Relaxed structures: P-3m1 PtSe2(0001) on C2/c Ta2O5(110)

9 cells of PtSe2(0001) on 3 of Ta2O5(110), with [4-510] along [1-1-2]; the film is strained by +3.2% and −1.7% in the plane and −0.9% along its normal. The learned potential PET-MAD placed the film on the substrate, for up to three pairs of terminations. DFT then relaxed up to 6 Å on each side of the interface, with the rest of the substrate held and the rest of the film rigid, and the same atoms of each slab alone.

The interface (120 O, 27 Pt, 54 Se and 48 Ta atoms), relaxed in r2SCAN+rVV10:
249
Lattice="-7.0959 6.6548 0 -9.4368 -6.6548 0 0 0 46.08" pbc="T T F"
O -13.883 -0.141 6.686
O -8.372 -0.141 6.686
O -2.861 -0.141 6.686
O -12.857 -3.205 6.819
O -7.346 -3.205 6.819
O -8.931 3.45 6.819
Ta -7.293 -5.032 7.333
Ta -8.878 1.623 7.333
Ta -3.367 1.623 7.333
O -9.807 -2.729 7.74
O -4.296 -2.729 7.74
O -5.881 3.926 7.74
O -9.003 -5.247 7.839
O -10.588 1.408 7.839
O -5.077 1.407 7.839
Ta -13.658 -1.652 7.929
Ta -8.148 -1.652 7.929
Ta -2.637 -1.652 7.929
O -13.195 1.763 8.696
O -7.684 1.763 8.696
O -2.173 1.763 8.696
O -12.096 -1.028 8.776
O -6.585 -1.028 8.776
O -8.171 5.627 8.776
Ta -9.963 -3.965 9.162
Ta -11.549 2.69 9.162
Ta -6.038 2.69 9.162
O -14.812 -0.696 9.253
O -9.301 -0.696 9.253
O -3.79 -0.696 9.253
O -8.142 -3.132 9.588
O -9.727 3.523 9.588
O -4.216 3.523 9.588
O -10.936 -2.797 10.322
O -5.425 -2.797 10.322
Ta -10.859 -0.648 10.297
Ta -5.348 -0.648 10.297
O -7.01 3.858 10.322
Ta -6.933 6.007 10.297
O -9.552 -5.469 10.4
O -11.137 1.186 10.4
O -5.626 1.186 10.4
O -13.971 1.565 11.32
O -8.46 1.565 11.32
O -2.949 1.565 11.32
Ta -12.751 -3.217 11.366
Ta -7.24 -3.217 11.366
O -12.643 -1.109 11.418
O -7.132 -1.109 11.418
O -1.621 -1.109 11.418
Ta -8.825 3.437 11.366
O -15.412 -0.868 12.098
O -9.902 -0.868 12.098
O -4.391 -0.868 12.098
O -8.778 -3.242 12.358
O -10.363 3.413 12.358
O -4.852 3.413 12.358
Ta -13.624 0.199 12.584
Ta -8.113 0.199 12.584
Ta -2.602 0.199 12.584
O -11.533 -3.044 12.867
O -6.022 -3.044 12.867
O -7.607 3.611 12.867
O -12.095 0.906 13.336
O -6.585 0.906 13.336
O -1.074 0.906 13.336
Ta -10.004 -2.336 13.62
Ta -4.493 -2.336 13.62
Ta -6.078 4.319 13.62
O -14.851 1.105 13.845
O -9.34 1.105 13.845
O -3.829 1.105 13.845
O -13.727 -1.27 14.105
O -8.216 -1.27 14.105
O -2.705 -1.27 14.105
O -10.972 -1.017 14.753
O -5.461 -1.017 14.753
O -7.046 5.638 14.753
Ta -9.284 -5.561 14.878
O -9.644 -3.684 14.927
Ta -10.869 1.094 14.878
Ta -5.358 1.094 14.878
O -11.229 2.971 14.927
O -5.718 2.971 14.927
O -12.399 -3.35 15.784
O -6.889 -3.35 15.784
Ta -12.76 -1.473 15.833
Ta -7.249 -1.473 15.833
O -8.474 3.305 15.784
Ta -8.834 5.182 15.833
O -12.657 0.638 15.957
O -7.146 0.638 15.957
O -1.635 0.638 15.957
O -8.316 -5.764 16.605
O -9.902 0.891 16.605
O -4.391 0.891 16.605
O -14.289 -1.484 16.865
O -8.778 -1.484 16.865
O -3.267 -1.484 16.865
Ta -13.624 1.957 17.091
Ta -8.113 1.957 17.091
Ta -2.603 1.957 17.091
O -11.533 -1.285 17.374
O -6.022 -1.285 17.374
O -7.607 5.37 17.374
O -10.51 -3.99 17.843
O -12.095 2.665 17.843
O -6.585 2.665 17.843
Ta -15.515 -0.578 18.127
Ta -10.004 -0.578 18.127
Ta -4.493 -0.578 18.127
O -7.755 -3.792 18.352
O -9.34 2.863 18.352
O -3.829 2.863 18.352
O -13.727 0.489 18.612
O -8.216 0.489 18.612
O -2.705 0.489 18.612
O -9.401 -5.925 19.276
O -10.977 0.74 19.276
O -5.47 0.737 19.281
Ta -5.371 2.856 19.349
Ta -9.289 -3.805 19.355
O -9.654 -1.932 19.414
O -4.148 -1.927 19.42
Ta -10.874 2.854 19.362
O -5.734 4.726 19.419
O -12.459 -1.588 20.316
O -11.099 -4.243 20.397
O -6.959 -1.583 20.365
Ta -1.734 0.241 20.384
Ta -12.748 0.252 20.379
Ta -7.233 0.254 20.385
O -12.681 2.428 20.417
O -7.169 2.432 20.415
O -8.555 5.058 20.36
O -8.38 -3.935 21.111
O -9.961 2.736 21.123
O -4.462 2.74 21.114
O -14.309 0.288 21.404
O -8.796 0.31 21.408
O -3.293 0.316 21.427
Ta -12.091 -3.099 21.549
Ta -6.569 -3.091 21.605
Ta -8.141 3.565 21.607
O -9.954 -6.073 21.894
O -11.528 0.591 21.897
O -6.021 0.617 21.914
O -10.458 -2.211 22.143
O -4.973 -2.192 22.223
O -6.531 4.465 22.205
Ta -8.382 -5.451 22.726
Ta -9.957 1.204 22.733
Ta -4.448 1.225 22.748
O -13.098 -1.825 22.885
O -6.719 -4.366 22.992
O -7.657 -1.902 22.967
O -8.303 2.303 23.006
O -2.797 2.336 22.995
O -9.191 4.795 22.972
Ta -9.329 -2.143 23.565
Ta -3.752 -2.099 23.595
Ta -5.294 4.596 23.559
O -9.2 -4.039 23.872
O -10.775 2.658 23.891
O -5.245 2.722 23.932
O -9.748 -0.253 23.994
O -15.266 -0.211 24.027
O -4.252 -0.207 24.017
Se -6.912 -4.231 26.277
Se -10.292 -2.681 26.312
Se -13.767 -1.354 26.298
Se -7.191 -0.54 26.313
Se -0.664 0.196 26.306
Se -4.001 1.669 26.347
Se -7.479 3.147 26.304
Se -3.741 -2.022 26.391
Se -10.597 0.953 26.382
Pt -9.076 -4.501 27.565
Pt -12.509 -3.032 27.613
Pt -5.953 -2.295 27.609
Pt -12.771 0.685 27.596
Pt -6.197 1.41 27.601
Pt -6.495 5.095 27.597
Pt -9.347 -0.785 27.653
Pt -2.778 -0.047 27.652
Pt -9.615 2.879 27.658
Se -11.232 -4.766 28.884
Se -8.082 -2.578 28.877
Se -11.531 -1.055 28.909
Se -4.978 -0.33 28.917
Se -14.967 0.41 28.854
Se -8.355 1.149 28.915
Se -11.814 2.59 28.891
Se -5.217 3.348 28.869
Se -8.609 4.841 28.925
Se -6.803 -4.364 31.548
Se -10.217 -2.886 31.548
Se -3.657 -2.146 31.548
Se -13.63 -1.407 31.548
Se -7.071 -0.667 31.548
Se -0.512 0.072 31.548
Se -10.485 0.811 31.548
Se -3.925 1.551 31.548
Se -7.339 3.03 31.548
Pt -8.973 -4.63 32.838
Pt -12.387 -3.151 32.838
Pt -5.828 -2.412 32.838
Pt -9.241 -0.933 32.838
Pt -2.682 -0.194 32.838
Pt -12.655 0.546 32.838
Pt -6.096 1.285 32.838
Pt -9.51 2.764 32.838
Pt -6.364 4.982 32.838
Se -11.144 -4.895 34.127
Se -7.998 -2.677 34.127
Se -11.412 -1.198 34.127
Se -4.853 -0.459 34.127
Se -14.826 0.281 34.127
Se -8.267 1.02 34.127
Se -11.68 2.499 34.127
Se -5.121 3.238 34.127
Se -8.535 4.717 34.127
Se -6.712 -4.467 36.808
Se -10.126 -2.988 36.808
Se -3.566 -2.249 36.808
Se -13.539 -1.509 36.808
Se -6.98 -0.77 36.808
Se -0.421 -0.031 36.808
Se -10.394 0.709 36.808
Se -3.834 1.448 36.808
Se -7.248 2.927 36.808
Pt -8.88 -4.738 38.081
Pt -12.294 -3.259 38.081
Pt -5.734 -2.52 38.081
Pt -9.148 -1.041 38.081
Pt -2.589 -0.301 38.081
Pt -12.562 0.438 38.081
Pt -6.002 1.178 38.081
Pt -9.416 2.656 38.081
Pt -6.271 4.875 38.081
Se -11.046 -5.006 39.374
Se -7.901 -2.787 39.374
Se -11.315 -1.309 39.374
Se -4.755 -0.569 39.374
Se -14.729 0.17 39.374
Se -8.169 0.91 39.374
Se -11.583 2.389 39.374
Se -5.024 3.128 39.374
Se -8.437 4.607 39.374

The strained slab of P-3m1 PtSe2(0001) alone (27 Pt and 54 Se atoms), relaxed in r2SCAN+rVV10:
81
Lattice="-7.0959 6.6548 0 -9.4368 -6.6548 0 0 0 26.88" pbc="T T F"
Se -6.899 -4.261 6.905
Se -10.313 -2.782 6.905
Se -3.754 -2.042 6.905
Se -13.728 -1.304 6.905
Se -7.168 -0.564 6.906
Se -0.609 0.176 6.904
Se -10.581 0.916 6.907
Se -4.023 1.655 6.904
Se -7.436 3.133 6.905
Pt -9.067 -4.529 8.198
Pt -12.48 -3.05 8.198
Pt -5.921 -2.311 8.199
Pt -9.335 -0.832 8.199
Pt -2.776 -0.092 8.197
Pt -12.749 0.647 8.198
Pt -6.19 1.387 8.199
Pt -9.603 2.866 8.199
Pt -6.458 5.084 8.199
Se -11.234 -4.798 9.471
Se -8.089 -2.581 9.473
Se -11.503 -1.102 9.472
Se -4.943 -0.363 9.471
Se -14.917 0.377 9.472
Se -8.358 1.116 9.472
Se -11.771 2.594 9.472
Se -5.211 3.335 9.472
Se -8.626 4.815 9.472
Se -6.802 -4.374 12.151
Se -10.215 -2.895 12.151
Se -3.656 -2.156 12.151
Se -13.629 -1.417 12.151
Se -7.07 -0.677 12.151
Se -0.51 0.062 12.151
Se -10.484 0.802 12.151
Se -3.924 1.541 12.151
Se -7.338 3.02 12.151
Pt -8.972 -4.64 13.44
Pt -12.386 -3.161 13.44
Pt -5.826 -2.422 13.44
Pt -9.24 -0.943 13.44
Pt -2.681 -0.204 13.44
Pt -12.654 0.536 13.44
Pt -6.095 1.275 13.44
Pt -9.508 2.754 13.44
Pt -6.363 4.972 13.44
Se -11.143 -4.905 14.729
Se -7.997 -2.687 14.729
Se -11.411 -1.208 14.729
Se -4.852 -0.469 14.729
Se -14.825 0.271 14.729
Se -8.265 1.01 14.729
Se -11.679 2.489 14.729
Se -5.12 3.228 14.729
Se -8.534 4.707 14.729
Se -6.711 -4.477 17.41
Se -10.124 -2.998 17.41
Se -3.565 -2.259 17.41
Se -13.538 -1.519 17.41
Se -6.979 -0.78 17.41
Se -0.419 -0.04 17.41
Se -10.393 0.699 17.41
Se -3.833 1.438 17.41
Se -7.247 2.917 17.41
Pt -8.879 -4.748 18.683
Pt -12.292 -3.269 18.683
Pt -5.733 -2.529 18.683
Pt -9.147 -1.051 18.683
Pt -2.587 -0.311 18.683
Pt -12.561 0.428 18.683
Pt -6.001 1.168 18.683
Pt -9.415 2.646 18.683
Pt -6.269 4.865 18.683
Se -11.045 -5.016 19.976
Se -7.9 -2.797 19.976
Se -11.313 -1.319 19.976
Se -4.754 -0.579 19.976
Se -14.727 0.16 19.976
Se -8.168 0.9 19.976
Se -11.582 2.379 19.976
Se -5.022 3.118 19.976
Se -8.436 4.597 19.976
